Crystal record: WMn2GaB4 (Pmmm)

WMn2GaB4 was derived from CrMn2AlB4 (Pmmm; itself a constructed crystal) by replacing Cr by W, then replacing Al by Ga.

VASP relaxed the cell in PBEsol, with PBE PAW potentials (B, Mn_pv, Ga_d, W_sv), a 520 eV cutoff, Gaussian smearing of 0.1 eV. A copy was also relaxed with the machine-learned potential PET-OMat-S.

Computing times, on virtual CPUs of a shared AMD EPYC server
Method | k-points | One run
PBEsol (VASP) | 13×13×5 | not given
r2SCAN (our DFT code) | 13×13×5 | 59 s on 1 CPU
RPA@PBEsol (VASP) | n/a | not given
PET-OMat-S | n/a | under 1 s on 1 CPU
PBEsol+DMFT (w2dynamics) | 12×12×4 | not given
One run is the wall time to compute the 8-atom cell from scratch, at fixed geometry with those k-points, plus any analysis of its bands, orbitals and charges, which differs between methods. The RPA's time for a cell covers about twenty starts of its program, on the primitive cell and several k-meshes, which count as one run. DMFT's k-points and times are for primitive cells, which can have fewer atoms, and one run covers its bands and all the iterations of its loop.

The formation energy's elemental references include antiferromagnetic fcc Mn. The anisotropy is the energy with the spins across an axis, as a mean over such directions, less that with them along it. Here that axis is the orthorhombic axis of 8.00 Å. It is the spin-orbit part alone, with no dipolar or shape energy, for a perfectly ordered crystal at 0 K, from the magnetic force theorem on a finer k-mesh than the one listed (in the first method, 21×22×8). In tests on 17 metals, PBEsol gave the measured sign for 16, but came within a factor of two for only 10. Bulk WMn2GaB4 was computed with parallel spins. At its relaxed geometry under PBEsol, one antiparallel start ends about 90 meV per magnetic atom higher, and no other order was tried.

The crystal is orthorhombic (Pmmm). Its primitive cell in POSCAR format:
WMn2GaB4
1.0
3.0332 0 0
0 2.9864 0
0 0 7.9961
B Ga W Mn
4 1 1 2
Direct
0.5 0 0.2316
0.5 0 0.7684
0.5 0.5 0.1172
0.5 0.5 0.8828
0.5 0 0.5
0 0 0
0 0.5 0.2981
0 0.5 0.7019

Method | Formation energy (eV/atom) | Spin moment per atom (μB) | Volume per atom (Å³) | Magnetocrystalline anisotropy (positive for an easy axis), in meV/atom
PBEsol | −0.331 | 0.29 | 9.05 | 0.032
PET-OMat-S | −0.266 | n/a | 9.34 | n/a

It has no band gap in PBEsol, and the states at the Fermi level are mainly Mn d. r2SCAN in our DFT code disagrees on the spin moment per atom, giving 0.50 μB. Dynamical mean-field theory (PBEsol+DMFT in w2dynamics; U = 6 eV and J = 0.76 eV on Mn d) describes the paramagnet at 600 K. Such results depend on U and J. The paramagnet is a metal whose quasiparticles are damped, so its mass enhancement is rough. It has a mass enhancement of 2.6 and unscreened d moments of up to 1.1 μB.

At 0 K, PBEsol in our DFT code finds no imaginary vibration at the zone centre. The RPA's numerical error is about 5 meV per atom in a crystal with a clear gap and 15 in one without (40 in a magnetic metal), or at times three times that, so it doesn't resolve smaller differences. Its formation energies count from magnetic elements whose own energies can be 0.1 to 0.2 eV per atom off. In RPA@PBEsol (VASP), at the PBEsol geometry and so with some strain energy, this crystal's formation energy from the elements is −0.249 eV/atom.